Relaxed crystal structures

Sc3C2 (R-3m), relaxed in r2SCAN+rVV10:
{"group": "R-3m", "cell": {"a": 3.355, "c": 25.657}, "sites": [["Sc", "3a", 0, 0, 0], ["Sc", "6c", 0, 0, 0.2368], ["C", "6c", 0, 0, 0.3899]]}

MgPt7 (Fm-3m), relaxed in r2SCAN+rVV10:
{"group": "Fm-3m", "cell": {"a": 7.837}, "sites": [["Mg", "4a", 0, 0, 0], ["Pt", "4b", 0.5, 0.5, 0.5], ["Pt", "24d", 0, 0.25, 0.25]]}

Sc5Pt3 (P63/mcm), relaxed in r2SCAN+rVV10:
{"group": "P6_3/mcm", "cell": {"a": 7.986, "c": 5.557}, "sites": [["Sc", "4d", "1/3", "2/3", 0], ["Sc", "6g", 0.2422, 0, 0.25], ["Pt", "6g", 0.6029, 0, 0.25]]}

Sc5Au3 (P63/mcm), relaxed in r2SCAN+rVV10:
{"group": "P6_3/mcm", "cell": {"a": 8.243, "c": 5.551}, "sites": [["Sc", "4d", "1/3", "2/3", 0], ["Sc", "6g", 0.2422, 0, 0.25], ["Au", "6g", 0.6018, 0, 0.25]]}

Sc (P63/mmc), relaxed in rev-vdW-DF2:
{"group": "P6_3/mmc", "cell": {"a": 3.29, "c": 5.097}, "sites": [["Sc", "2c", "1/3", "2/3", 0.25]]}

Pd7Au5 (C2/m), relaxed in r2SCAN+rVV10:
{"group": "C2/m", "cell": {"a": 14.573, "b": 2.804, "c": 10.471, "beta": 117.86}, "sites": [["Pd", "2a", 0, 0, 0], ["Pd", "4i", 0.1385, 0, 0.7483], ["Pd", "4i", 0.1661, 0, 0.4985], ["Pd", "4i", 0.4727, 0, 0.7495], ["Au", "2d", 0, 0.5, 0.5], ["Au", "4i", 0.1943, 0, 0.2537], ["Au", "4i", 0.3359, 0, 0.0032]]}

Dy3Mg8 (R-3m), relaxed in r2SCAN+rVV10:
{"group": "R-3m", "cell": {"a": 5.165, "c": 34.93}, "sites": [["Dy", "3a", 0, 0, 0], ["Dy", "6c", 0, 0, 0.4515], ["Mg", "6c", 0, 0, 0.0889], ["Mg", "6c", 0, 0, 0.1766], ["Mg", "6c", 0, 0, 0.2723], ["Mg", "6c", 0, 0, 0.3623]]}

DyMg3 (Fm-3m), relaxed in r2SCAN+rVV10:
{"group": "Fm-3m", "cell": {"a": 7.27}, "sites": [["Dy", "4a", 0, 0, 0], ["Mg", "4b", 0.5, 0.5, 0.5], ["Mg", "8c", 0.25, 0.25, 0.25]]}

NbRh8 (I4/mmm), relaxed in r2SCAN+rVV10:
{"group": "I4/mmm", "cell": {"a": 8.115, "c": 3.816}, "sites": [["Nb", "2a", 0, 0, 0], ["Rh", "8h", 0.3352, 0.3352, 0], ["Rh", "8i", 0.3334, 0, 0]]}
